Relaxed structures from a DFT study of these cases:
- tetrakis(dimethylamido)hafnium adsorbed on a full inhibitor layer of butylphosphonic acid (bound by BuPO3H2 + OH* → PC4H10O3* + H2O; 4.5 per nm²) on hydroxylated monoclinic ZrO2(-111), with 4.5 bridging OH per nm²
- the reaction [C4H10O3P]H* + Hf(NMe2)4 → [C4H10O3P]Hf(NMe2)3* + HNMe2 (Hf(NMe2)4 = tetrakis(dimethylamido)hafnium) at a full inhibitor layer of butylphosphonic acid (bound by BuPO3H2 + OH* → PC4H10O3* + H2O; 4.5 per nm²) on hydroxylated monoclinic ZrO2(-111), with 4.5 bridging OH per nm²
- the reaction O-H* + Hf(NMe2)4 → O-Hf(NMe2)3* + HNMe2 (Hf(NMe2)4 = tetrakis(dimethylamido)hafnium) at a full inhibitor layer of butylphosphonic acid (bound by BuPO3H2 + OH* → PC4H10O3* + H2O; 4.5 per nm²) on hydroxylated monoclinic ZrO2(-111), with 4.5 bridging OH per nm²
- tetrakis(dimethylamido)hafnium adsorbed on a full inhibitor layer of butylphosphonic acid (bound by BuPO3H2 + OH* → PC4H10O3* + H2O; 4.5 per nm²), less one molecule per cell, on hydroxylated monoclinic ZrO2(-111), with 4.5 bridging OH per nm²
- the reaction [C4H10O3P]H* + Hf(NMe2)4 → [C4H10O3P]Hf(NMe2)3* + HNMe2 (Hf(NMe2)4 = tetrakis(dimethylamido)hafnium) at a full inhibitor layer of butylphosphonic acid (bound by BuPO3H2 + OH* → PC4H10O3* + H2O; 4.5 per nm²), less one molecule per cell, on hydroxylated monoclinic ZrO2(-111), with 4.5 bridging OH per nm²
- the reaction O-H* + Hf(NMe2)4 → O-Hf(NMe2)3* + HNMe2 (Hf(NMe2)4 = tetrakis(dimethylamido)hafnium) at a full inhibitor layer of butylphosphonic acid (bound by BuPO3H2 + OH* → PC4H10O3* + H2O; 4.5 per nm²), less one molecule per cell, on hydroxylated monoclinic ZrO2(-111), with 4.5 bridging OH per nm²

They can include metastable forms and reference structures, such as a clean host or a free molecule. Learned potentials proposed many of the starting structures, and made any amorphous part.

A slab (C20H57O88P5Zr36), relaxed in r2SCAN+rVV10 with the first 45 atoms held:
206
Lattice="11.9703 0 0 -4.9808 11.1149 0 0 0 30" pbc="T T F"
H 0.136 2.003 6.001
H 6.455 5.707 6.001
H 0.808 9.414 6
H 7.439 2.711 6.131
H 1.79 6.416 6.131
H -3.862 10.115 6.135
O -0.314 2.757 6.399
O 6.005 6.461 6.4
O 0.357 10.167 6.4
O 7.946 3.331 6.665
O 2.297 7.037 6.664
O -3.355 10.739 6.665
O 10.665 0.424 7.316
O 5.014 4.129 7.315
O -0.636 7.834 7.316
O 4.149 0.677 7.63
O 8.146 0.699 7.563
Zr 9.684 2.355 7.648
O -1.501 4.382 7.631
O 2.496 4.404 7.561
Zr 4.033 6.059 7.648
O -3.155 8.109 7.562
O 4.819 8.087 7.63
Zr -1.617 9.764 7.648
Zr 3.741 2.632 8.046
Zr -1.91 6.337 8.046
Zr 4.411 10.042 8.046
Zr 6.226 0.108 8.101
Zr 0.575 3.813 8.1
Zr 6.894 7.518 8.101
O 1.751 2.014 8.175
O 8.07 5.719 8.178
O 2.42 9.424 8.178
Zr 0.501 0.4 8.405
Zr 6.821 4.106 8.405
Zr 1.17 7.811 8.405
O 5.89 2.14 8.743
O 0.24 5.845 8.743
O 6.559 9.55 8.743
O -0.659 2.231 9.026
O 5.661 5.936 9.027
O 0.01 9.641 9.027
O 8.57 3.07 9.241
O 2.919 6.775 9.241
O -2.731 10.48 9.241
O 3.81 3.036 9.99
O -1.843 6.728 9.988
O 4.471 10.437 9.976
O 6.682 0.197 10.321
O 1.027 3.907 10.319
O 7.351 7.603 10.316
O 0.236 0.309 10.537
O 6.568 4.027 10.546
O 0.913 7.724 10.543
Zr 5.537 2.051 10.877
Zr -0.105 5.754 10.892
Zr 6.218 9.447 10.864
O 4.25 0.467 11.014
O -1.408 4.167 11.03
O 4.904 7.871 11.013
Zr -0.272 2.338 11.134
Zr 0.405 9.746 11.147
Zr 8.624 3.553 11.241
Zr 6.057 6.058 11.154
Zr -2.67 10.957 11.238
Zr 2.968 7.252 11.263
O 9.748 1.735 11.432
O 4.107 5.446 11.442
O -1.536 9.149 11.425
Zr 8.441 0.145 11.574
Zr 2.799 3.873 11.592
Zr -2.829 7.561 11.595
O 1.806 1.88 11.798
O 8.127 5.584 11.856
O 2.444 9.274 11.875
O 7.305 2.004 12.1
O 1.663 5.691 12.099
O -3.969 9.389 12.069
O 5.135 10.247 12.433
O 4.533 2.898 12.493
O -1.121 6.598 12.494
O -0.165 2.834 13.173
O 6.145 6.569 13.173
O 0.444 10.234 13.194
O 8.951 3.685 13.426
O -2.296 11.109 13.416
O 3.298 7.362 13.472
O 8.073 0.064 13.683
O 2.47 3.754 13.716
O -3.179 7.506 13.715
O 0.162 0.189 13.836
Zr 1.489 1.731 13.888
Zr 7.875 5.503 13.969
Zr 2.184 9.172 14.014
Zr 7.688 2.08 14.25
O 6.556 3.923 14.201
O 0.877 7.588 14.165
Zr -3.615 9.533 14.236
Zr 2.044 5.766 14.326
Zr 5.201 10.758 14.428
Zr 4.603 3.411 14.502
Zr -1.098 7.073 14.567
O 5.78 1.494 14.716
Zr -1.32 3.636 14.677
O 0.137 5.09 14.686
Zr 5.028 7.38 14.718
O 6.471 8.927 14.684
O 9.713 1.662 14.77
Zr -0.566 10.954 14.768
O 4.113 5.382 14.911
O -1.602 9.104 14.961
O 3.24 1.76 15.103
O -2.366 5.461 15.069
O 3.951 9.189 15.087
O 6.836 6.215 15.712
O 1.099 9.974 15.703
O 0.569 1.987 15.833
H 3.212 1.589 16.076
O -3.498 10.737 16.077
O 8 2.834 16.416
O 1.983 6.336 16.395
O 11.002 0.033 16.49
H 1.518 10.365 16.479
P 0.446 0.633 16.6
O -0.479 7.004 16.663
O 4.884 3.175 16.757
O -1.549 3.484 16.829
O 5.111 7.378 16.918
P 6.34 6.521 17.139
O 4.078 0.764 17.168
H 7.012 1.932 17.221
H 10.015 0.823 17.337
P 0.757 6.4 17.31
P 9.166 2.847 17.427
H -0.264 4.447 17.422
H 5.54 4.494 17.433
H 2.991 8.726 17.397
H 8.597 6.781 17.594
H 7.765 8.319 17.556
P 4.925 1.923 17.663
O 6.401 1.399 17.812
O 0.464 4.941 17.861
O 6.038 5.213 17.936
O 9.445 1.404 17.952
C 7.709 7.306 17.974
H 0.567 9.19 18.131
H 2.719 10.284 18.178
C 0.793 0.966 18.325
C 2.728 9.201 18.345
H 1.885 0.967 18.404
H 0.442 1.982 18.539
H 3.341 4.164 18.546
H 8.227 4.682 18.469
C 1.143 7.245 18.847
C 1.332 8.764 18.788
C 8.658 3.766 18.87
H 4.784 9.237 18.998
H 7.381 10.06 18.987
H 11.059 0.072 19.278
C 4.476 2.489 19.312
H 2.354 2.92 19.272
H 7.828 3.215 19.323
H 2.024 6.748 19.263
C -4.805 11.085 19.303
C 3.294 3.463 19.384
H -1.36 4.53 19.41
C 3.817 8.893 19.366
H 0.305 6.989 19.504
H -2.097 7.159 19.537
C 7.742 7.334 19.5
H 3.911 7.819 19.549
H -2.66 8.809 19.582
H 5.379 2.991 19.682
H 1.137 9.17 19.788
H 4.328 1.608 19.942
C 9.736 4.096 19.905
H 7.539 6.334 19.896
H 6.95 7.983 19.886
C -2.859 7.808 19.983
H 10.585 2.132 20.168
H 3.614 9.388 20.322
H 9.336 4.885 20.551
C 0.672 0.187 20.731
C 3.268 4.251 20.693
H 2.396 4.913 20.673
H 4.149 4.902 20.733
C 10.171 2.933 20.786
H -3.291 10.909 20.831
H 0.743 1.262 20.922
H 9.291 2.507 21.282
H 0.121 3.771 21.335
C -2.716 7.81 21.498
H 6.579 9.609 21.559
H 10.737 0.036 21.741
C -0.779 3.383 21.822
H -1.714 8.12 21.801
C 6.738 10.67 21.763
H 2.369 2.686 21.9
C 3.214 3.379 21.941
H -2.895 6.814 21.911
H -3.43 8.491 21.965
H 4.122 2.784 22.058
H -1.183 4.184 22.447
H -0.479 2.566 22.481
H 3.102 3.986 22.842
H 7.137 10.76 22.776

A slab (C20H57O88P5Zr36), relaxed in r2SCAN+rVV10 with the first 45 atoms held:
206
Lattice="11.9703 0 0 -4.9808 11.1149 0 0 0 30" pbc="T T F"
H 0.136 2.003 6.001
H 6.455 5.707 6.001
H 0.808 9.414 6
H 7.439 2.711 6.131
H 1.79 6.416 6.131
H -3.862 10.115 6.135
O -0.314 2.757 6.399
O 6.005 6.461 6.4
O 0.357 10.167 6.4
O 7.946 3.331 6.665
O 2.297 7.037 6.664
O -3.355 10.739 6.665
O 10.665 0.424 7.316
O 5.014 4.129 7.315
O -0.636 7.834 7.316
O 4.149 0.677 7.63
O 8.146 0.699 7.563
Zr 9.684 2.355 7.648
O -1.501 4.382 7.631
O 2.496 4.404 7.561
Zr 4.033 6.059 7.648
O -3.155 8.109 7.562
O 4.819 8.087 7.63
Zr -1.617 9.764 7.648
Zr 3.741 2.632 8.046
Zr -1.91 6.337 8.046
Zr 4.411 10.042 8.046
Zr 6.226 0.108 8.101
Zr 0.575 3.813 8.1
Zr 6.894 7.518 8.101
O 1.751 2.014 8.175
O 8.07 5.719 8.178
O 2.42 9.424 8.178
Zr 0.501 0.4 8.405
Zr 6.821 4.106 8.405
Zr 1.17 7.811 8.405
O 5.89 2.14 8.743
O 0.24 5.845 8.743
O 6.559 9.55 8.743
O -0.659 2.231 9.026
O 5.661 5.936 9.027
O 0.01 9.641 9.027
O 8.57 3.07 9.241
O 2.919 6.775 9.241
O -2.731 10.48 9.241
O 3.8 3.014 9.991
O -1.845 6.715 9.995
O 4.469 10.444 9.974
O 6.673 0.191 10.33
O 1.028 3.911 10.324
O 7.353 7.597 10.315
O 0.235 0.311 10.538
O 6.571 4.026 10.545
O 0.911 7.725 10.538
Zr 5.539 2.058 10.887
Zr -0.107 5.755 10.895
Zr 6.208 9.443 10.863
O 4.912 7.861 11.008
O 4.257 0.462 11.084
O -1.407 4.174 11.058
Zr -0.258 2.343 11.155
Zr 6.063 6.051 11.155
Zr 2.978 7.219 11.229
Zr 0.393 9.748 11.155
Zr -2.693 10.96 11.23
Zr 8.622 3.545 11.254
O 9.754 1.734 11.427
O 4.105 5.433 11.403
O -1.548 9.159 11.404
Zr 8.447 0.17 11.574
Zr 2.8 3.864 11.604
Zr -2.831 7.565 11.602
O 1.815 1.879 11.817
O 2.47 9.254 11.827
O 8.132 5.577 11.863
O 7.304 2 12.105
O 1.658 5.702 12.114
O -3.984 9.38 12.063
O 5.112 10.231 12.433
O 4.545 2.929 12.487
O -1.066 6.674 12.507
O -0.165 2.828 13.172
O 6.119 6.532 13.18
O 0.492 10.12 13.26
O 8.936 3.664 13.444
O 3.31 7.338 13.42
O -2.362 11.065 13.383
O 8.056 0.026 13.691
O 2.445 3.768 13.716
O -3.196 7.494 13.695
O 0.145 0.169 13.83
Zr 1.522 1.74 13.941
Zr 2.278 9.118 13.88
Zr 7.865 5.478 13.974
Zr -3.657 9.518 14.243
Zr 7.657 2.068 14.325
O 6.535 3.911 14.268
Zr 2.015 5.761 14.346
O 0.96 7.64 14.423
Zr 5.204 10.753 14.433
Zr 4.542 3.372 14.535
O 0.09 5.113 14.612
Zr -1.114 7.065 14.577
Zr -0.713 11.068 14.64
O 5.777 1.396 14.701
Zr -1.326 3.603 14.684
Zr 5.025 7.345 14.738
O 6.438 8.921 14.696
O 9.691 1.634 14.76
O 4.045 5.401 14.922
O -1.64 9.095 14.947
O 3.299 1.754 15.008
O -2.365 5.465 15.057
O 3.921 9.139 15.101
O 6.955 6.39 15.685
O 0.427 2.035 15.755
O -3.493 10.844 16.07
O 7.87 2.723 16.411
O 11.005 0.007 16.478
O 1.808 5.872 16.548
P 0.406 0.707 16.588
O -0.505 6.982 16.712
O 4.932 3.412 16.752
O 10.242 3.46 16.807
O -0.538 10.793 16.755
O 5.096 7.231 16.946
H 1.387 8.828 16.963
H -1.13 10.066 16.991
H 2.332 4.345 17.057
P 6.44 6.543 17.131
H 7.149 0.045 17.262
H 9.99 0.774 17.298
O 2.474 3.392 17.287
H 5.866 4.427 17.297
H 4.232 0.511 17.385
P 9.014 2.749 17.413
P 0.57 6.181 17.427
H -0.697 4.344 17.521
H 3.539 10.064 17.52
H 7.789 8.405 17.552
P 3.904 3.016 17.83
O 6.392 5.154 17.805
O 9.422 1.338 17.918
C 2.564 10.369 17.904
O -0.005 4.853 18.035
C 1.632 9.183 17.973
H 8.521 6.916 18.149
C 7.585 7.488 18.117
O 3.922 1.569 18.225
C 0.683 1.182 18.285
H 3.097 7.636 18.274
H 1.753 1.38 18.371
H 0.178 2.145 18.408
H 0.677 9.482 18.415
H 8.513 4.617 18.771
C 2.205 8.028 18.772
C 1.173 6.926 18.947
H 2.718 10.807 18.892
C 8.588 3.546 18.959
H 4.049 5.081 18.983
H 7.584 3.206 19.225
H -4.204 10.362 19.217
C 4.114 4.033 19.297
H 6.166 11.085 19.254
C 0.244 0.192 19.352
H 6.277 8.571 19.444
H 1.574 6.085 19.52
H 0.293 7.287 19.49
C 7.089 7.843 19.528
H -1.37 3.538 19.736
H 5.119 3.885 19.7
H 2.519 8.384 19.76
H 2.053 3.804 19.893
H 5.692 6.275 20.006
H 7.912 8.354 20.039
C 9.6 3.247 20.071
H 9.628 2.168 20.247
C 3.048 3.716 20.345
H 7.354 5.859 20.325
C 6.631 6.675 20.395
H 3.148 2.673 20.659
C 0.528 0.736 20.75
H 0.115 1.749 20.829
H 1.611 0.841 20.879
H 9.319 5.052 21.22
H 3.107 5.674 21.239
H 7.113 3.863 21.377
C 9.291 3.968 21.382
C 3.135 4.627 21.564
H 7.352 9.965 21.811
H 5.857 10.891 21.754
C 6.448 7.08 21.851
H 5.735 7.902 21.948
C 6.942 10.976 21.854
C 7.958 3.57 22.004
H 7.902 2.487 22.147
H 10.097 3.747 22.088
H 1.034 4.52 22.076
H 4.106 4.489 22.053
H 7.394 7.41 22.29
H 6.078 6.245 22.449
C 2.006 4.362 22.551
H 0.168 0.265 22.844
H 2.032 3.329 22.907
H 7.818 4.045 22.977
H 2.064 5.018 23.421

A slab (C26H74HfN3O88P5Zr36), relaxed in r2SCAN+rVV10 with the first 45 atoms held:
233
Lattice="11.9703 0 0 -4.9808 11.1149 0 0 0 35" pbc="T T F"
H 0.136 2.003 6.001
H 6.455 5.707 6.001
H 0.808 9.414 6
H 7.439 2.711 6.131
H 1.79 6.416 6.131
H -3.862 10.115 6.135
O -0.314 2.757 6.399
O 6.005 6.461 6.4
O 0.357 10.167 6.4
O 7.946 3.331 6.665
O 2.297 7.037 6.664
O -3.355 10.739 6.665
O 10.665 0.424 7.316
O 5.014 4.129 7.315
O -0.636 7.834 7.316
O 4.149 0.677 7.63
O 8.146 0.699 7.563
Zr 9.684 2.355 7.648
O -1.501 4.382 7.631
O 2.496 4.404 7.561
Zr 4.033 6.059 7.648
O -3.155 8.109 7.562
O 4.819 8.087 7.63
Zr -1.617 9.764 7.648
Zr 3.741 2.632 8.046
Zr -1.91 6.337 8.046
Zr 4.411 10.042 8.046
Zr 6.226 0.108 8.101
Zr 0.575 3.813 8.1
Zr 6.894 7.518 8.101
O 1.751 2.014 8.175
O 8.07 5.719 8.178
O 2.42 9.424 8.178
Zr 0.501 0.4 8.405
Zr 6.821 4.106 8.405
Zr 1.17 7.811 8.405
O 5.89 2.14 8.743
O 0.24 5.845 8.743
O 6.559 9.55 8.743
O -0.659 2.231 9.026
O 5.661 5.936 9.027
O 0.01 9.641 9.027
O 8.57 3.07 9.241
O 2.919 6.775 9.241
O -2.731 10.48 9.241
O 3.804 3.014 9.99
O -1.849 6.724 9.986
O 4.465 10.44 9.975
O 6.673 0.197 10.334
O 1.029 3.896 10.318
O 7.35 7.598 10.309
O 0.236 0.31 10.538
O 6.569 4.026 10.543
O 0.912 7.733 10.544
Zr 5.54 2.054 10.885
Zr -0.107 5.756 10.888
Zr 6.212 9.445 10.861
O 4.907 7.868 11.016
O 4.256 0.457 11.072
O -1.402 4.17 11.06
Zr 6.061 6.051 11.141
Zr -0.257 2.339 11.15
Zr 8.621 3.553 11.246
Zr 2.97 7.222 11.233
Zr 0.386 9.763 11.182
Zr -2.688 10.946 11.242
O 9.75 1.744 11.418
O 4.106 5.433 11.4
O -1.539 9.153 11.424
Zr 8.45 0.18 11.573
Zr 2.801 3.861 11.594
Zr -2.837 7.561 11.595
O 1.825 1.861 11.806
O 2.452 9.273 11.842
O 8.134 5.583 11.858
O 7.3 2.01 12.11
O 1.659 5.683 12.088
O -3.98 9.384 12.067
O 5.142 10.269 12.423
O 4.539 2.913 12.486
O -1.096 6.643 12.474
O -0.161 2.786 13.184
O 6.152 6.548 13.155
O 0.475 10.191 13.343
O 8.919 3.671 13.423
O 3.29 7.332 13.401
O -2.32 11.057 13.433
O 8.065 0.048 13.679
O 2.43 3.733 13.708
O -3.167 7.515 13.702
O 0.182 0.166 13.887
Zr 1.555 1.718 13.915
Zr 2.254 9.135 13.88
Zr 7.856 5.482 13.978
Zr 7.664 2.08 14.316
O 6.527 3.923 14.265
Zr 2.013 5.749 14.325
O 0.917 7.625 14.252
Zr -3.632 9.51 14.277
Zr 5.22 10.757 14.422
Zr 4.539 3.359 14.52
Zr -1.114 7.079 14.544
Zr -1.347 3.632 14.639
O 0.083 5.102 14.585
Zr 5.019 7.338 14.669
O 6.456 8.917 14.689
O 5.792 1.442 14.776
O 9.703 1.647 14.761
O 4.067 5.374 14.81
Zr -0.708 11.041 14.845
O -2.374 5.466 15.034
O -1.6 9.12 15.014
O 3.976 9.132 14.991
O 3.288 1.732 15.067
O 6.969 6.4 15.711
O 0.608 1.921 15.866
H 1.956 8.576 16.237
O -3.517 10.665 16.187
H 2.528 11.026 16.237
O 7.965 2.899 16.38
O 1.805 6.092 16.409
O 10.973 0.01 16.499
H 1.74 2.753 16.647
O -0.549 7.048 16.604
P 0.421 0.576 16.665
O 4.741 3.447 16.787
O 10.407 3.468 16.768
O 4.944 7.079 16.819
H 5.147 1.05 16.872
O 4.8 0.161 17.059
O 2.222 3.49 17.104
P 6.317 6.488 17.103
C 2.712 10.42 17.13
C 1.897 9.153 17.169
H 3.774 10.186 17.18
H 9.948 0.876 17.336
H 5.776 4.382 17.301
P 0.6 6.351 17.319
H 0.844 9.393 17.295
P 9.111 2.896 17.383
H -0.554 4.481 17.508
H 7.188 8.528 17.686
P 3.593 3.329 17.815
O 6.331 5.1 17.783
O 9.407 1.469 17.942
H -1.369 9.396 17.927
O 0.056 5.062 18.036
H 3.201 7.64 17.958
H 2.464 11.048 17.978
C 7.178 7.564 18.207
H 8.213 7.228 18.305
C 2.341 8.221 18.286
C 0.641 1.083 18.369
H 0.218 2.093 18.405
H 3.294 5.588 18.377
H 1.714 1.197 18.537
H -3.025 9.274 18.459
O 3.699 2.033 18.578
H 8.861 4.881 18.618
C 1.194 7.312 18.697
C -1.993 9.183 18.802
C 8.775 3.821 18.878
C 3.582 4.707 18.956
H 0.356 7.906 19.066
H -1.808 8.134 19.079
H 2.648 8.824 19.137
H 7.737 3.66 19.172
H 10.922 0.101 19.296
H 4.599 4.885 19.301
Hf 4.654 0.287 19.368
H 5.397 7.678 19.447
C 0.024 0.231 19.467
H 1.469 6.617 19.487
H -4.508 10.352 19.452
C 6.486 7.68 19.576
H -1.206 3.489 19.668
H 7.465 0.944 19.794
H 5.636 3.223 19.84
H 1.617 4.491 19.829
N -1.721 10.079 19.916
C 9.727 3.446 20.016
H 6.725 8.658 19.999
H 3.394 10.585 20.078
C 2.661 4.478 20.159
N 1.276 10.367 20.205
H 9.539 2.408 20.305
H 6.558 5.63 20.254
C 7.47 0.022 20.388
H 2.842 3.483 20.58
C 6.909 6.614 20.578
H 8.002 6.559 20.584
C 0.252 0.875 20.832
H -0.041 1.926 20.775
H 3.01 6.522 20.768
C 5.558 2.884 20.875
N 4.912 1.603 20.955
H -2.056 5.361 20.973
H 2.074 8.584 21.046
H -3.411 9.456 21.012
H 1.324 0.875 21.054
H 0.312 8.728 21.104
C -2.333 9.618 21.136
C 9.581 4.349 21.234
C 2.895 5.537 21.237
C 1.241 9.295 21.174
H 6.588 2.837 21.275
H 7.613 0.314 21.441
H 5.042 3.67 21.448
H 8.523 4.432 21.502
H -1.905 8.655 21.457
H 3.853 5.338 21.727
H 10.363 0.254 21.752
H 0.828 5.837 21.81
C 11.437 0.196 21.945
H -2.198 10.338 21.943
C 6.412 6.918 21.984
H 5.331 7.079 21.995
H 6.713 10.252 22.03
H -0.54 3.73 22.185
H 1.325 9.678 22.204
C 4.964 1.118 22.315
C 1.787 5.59 22.275
H 4.611 0.088 22.386
C -1.599 3.833 22.429
H 6.883 7.823 22.376
H 5.982 1.147 22.737
H 10.005 2.851 22.738
H 6.635 6.101 22.673
H 1.671 4.624 22.773
H 11.63 0.661 22.914
H 4.329 1.727 22.978
H 1.989 6.34 23.042
H -1.679 4.507 23.284

A slab (C20H57O88P5Zr36), relaxed in r2SCAN+rVV10 with the first 45 atoms held:
206
Lattice="11.9703 0 0 -4.9808 11.1149 0 0 0 30" pbc="T T F"
H 0.136 2.003 6.001
H 6.455 5.707 6.001
H 0.808 9.414 6
H 7.439 2.711 6.131
H 1.79 6.416 6.131
H -3.862 10.115 6.135
O -0.314 2.757 6.399
O 6.005 6.461 6.4
O 0.357 10.167 6.4
O 7.946 3.331 6.665
O 2.297 7.037 6.664
O -3.355 10.739 6.665
O 10.665 0.424 7.316
O 5.014 4.129 7.315
O -0.636 7.834 7.316
O 4.149 0.677 7.63
O 8.146 0.699 7.563
Zr 9.684 2.355 7.648
O -1.501 4.382 7.631
O 2.496 4.404 7.561
Zr 4.033 6.059 7.648
O -3.155 8.109 7.562
O 4.819 8.087 7.63
Zr -1.617 9.764 7.648
Zr 3.741 2.632 8.046
Zr -1.91 6.337 8.046
Zr 4.411 10.042 8.046
Zr 6.226 0.108 8.101
Zr 0.575 3.813 8.1
Zr 6.894 7.518 8.101
O 1.751 2.014 8.175
O 8.07 5.719 8.178
O 2.42 9.424 8.178
Zr 0.501 0.4 8.405
Zr 6.821 4.106 8.405
Zr 1.17 7.811 8.405
O 5.89 2.14 8.743
O 0.24 5.845 8.743
O 6.559 9.55 8.743
O -0.659 2.231 9.026
O 5.661 5.936 9.027
O 0.01 9.641 9.027
O 8.57 3.07 9.241
O 2.919 6.775 9.241
O -2.731 10.48 9.241
O 3.815 3.041 9.988
O -1.844 6.728 9.987
O 4.468 10.439 9.978
O 6.685 0.2 10.319
O 1.026 3.906 10.315
O 7.352 7.6 10.318
O 0.236 0.309 10.537
O 6.571 4.027 10.549
O 0.913 7.724 10.54
Zr 5.544 2.049 10.879
Zr -0.106 5.75 10.883
Zr 6.213 9.45 10.865
O 4.248 0.47 10.998
O -1.411 4.167 11.029
O 4.908 7.87 11.016
Zr -0.274 2.34 11.137
Zr 0.406 9.747 11.135
Zr 6.061 6.056 11.16
Zr -2.671 10.958 11.234
Zr 8.621 3.549 11.255
Zr 2.969 7.256 11.26
O 9.746 1.735 11.435
O 4.11 5.448 11.445
O -1.535 9.149 11.426
Zr 8.437 0.149 11.583
Zr 2.804 3.871 11.583
Zr -2.834 7.56 11.593
O 1.807 1.882 11.793
O 8.128 5.579 11.873
O 2.443 9.277 11.873
O 7.304 2.005 12.115
O 1.665 5.689 12.087
O -3.971 9.387 12.069
O 5.128 10.248 12.436
O 4.539 2.897 12.494
O -1.117 6.601 12.485
O -0.167 2.845 13.168
O 6.155 6.564 13.183
O 0.466 10.277 13.164
O -2.294 11.104 13.398
O 8.951 3.686 13.457
O 3.296 7.371 13.463
O 8.069 0.064 13.7
O 2.467 3.751 13.706
O -3.175 7.507 13.712
O 0.159 0.194 13.816
Zr 1.488 1.732 13.877
Zr 7.875 5.506 13.995
Zr 2.184 9.178 14.015
O 0.887 7.587 14.153
Zr -3.614 9.541 14.233
Zr 7.692 2.073 14.298
O 6.565 3.923 14.265
Zr 2.051 5.757 14.296
Zr 5.203 10.761 14.434
Zr 4.596 3.41 14.504
Zr -1.101 7.063 14.537
O 5.779 1.474 14.739
Zr -1.307 3.625 14.709
O 0.129 5.104 14.684
Zr 5.024 7.391 14.713
O 6.475 8.94 14.689
Zr -0.565 10.963 14.721
O 9.723 1.661 14.773
O 4.126 5.387 14.87
O -1.609 9.108 14.957
O 3.239 1.758 15.094
O -2.355 5.471 15.088
O 3.952 9.189 15.077
O 1.017 9.901 15.726
O 0.504 2.054 15.78
O 6.876 6.283 15.763
O -3.476 10.834 16.041
H 3.241 1.556 16.072
H 0.638 9.17 16.237
O 2.011 6.232 16.366
O 11.025 0.047 16.485
O 7.968 2.677 16.474
P 0.443 0.7 16.568
O -0.376 7.141 16.616
O 4.787 3.23 16.739
O 10.343 3.504 16.872
O 5.04 7.378 16.892
O 4.008 0.848 17.236
P 6.266 6.526 17.159
H 5.422 4.48 17.346
P 0.815 6.468 17.284
H 10.032 0.807 17.41
H 6.867 1.916 17.431
P 9.128 2.8 17.485
H -0.317 4.592 17.523
P 4.763 2.055 17.749
O 5.925 5.19 17.878
H 7.589 8.328 17.889
O 9.507 1.389 18.049
O 0.384 5.111 17.974
H 8.431 6.789 18.013
O 6.228 1.671 18.154
C 7.478 7.291 18.222
H 1.866 8.356 18.179
C 0.759 1.14 18.265
H 1.774 1.538 18.304
H 0.08 1.976 18.456
H 7.685 4.258 18.592
C 1.373 7.491 18.639
C 8.541 3.678 18.935
H -1.985 5.277 18.913
H 3.071 3.157 18.968
H -0.562 8.374 18.973
H 6.786 10.435 18.955
C 4.046 2.739 19.244
H 2.157 6.945 19.175
C 0.559 0.029 19.297
H -3.488 10.582 19.396
H 4.678 3.595 19.505
H 8.138 2.918 19.608
C 9.534 4.601 19.644
C 0.246 7.934 19.569
C 7.139 7.201 19.712
H -0.786 3.223 19.834
H 6.209 7.744 19.915
H 6.94 6.156 19.967
H -0.18 7.057 20.069
H 1.088 9.835 20.098
H 3.258 0.957 20.176
H 8.953 5.227 20.325
H -2.756 7.314 20.268
C 3.917 1.794 20.434
H 11.122 1.103 20.466
C -1.344 3.922 20.461
H -3.624 8.81 20.467
C 0.117 0.62 20.632
C 8.259 7.732 20.6
C 0.707 8.945 20.611
H 4.893 1.355 20.668
H -0.621 4.684 20.767
H 0.812 1.418 20.921
H -1.26 9.758 21.02
H 1.549 8.53 21.176
H 9.402 2.402 21.435
H 2.402 2.967 21.404
H 6.294 9.922 21.494
C -0.413 9.332 21.566
C 3.372 2.523 21.658
C 10.087 3.212 21.696
C 6.973 10.734 21.767
H 4.033 3.364 21.895
H -4.037 10.287 22.031
C 8.032 7.401 22.068
H -0.779 8.459 22.112
H 8.02 6.319 22.226
H -1.077 2.776 22.29
H 9.543 3.913 22.335
H -0.084 10.071 22.298
H 7.076 7.793 22.419
H 11.555 0.097 22.664
H 2.58 0.768 22.656
H -3.154 7.822 22.7
C 3.227 1.62 22.875
H 4.197 1.225 23.185
H 2.799 2.157 23.723
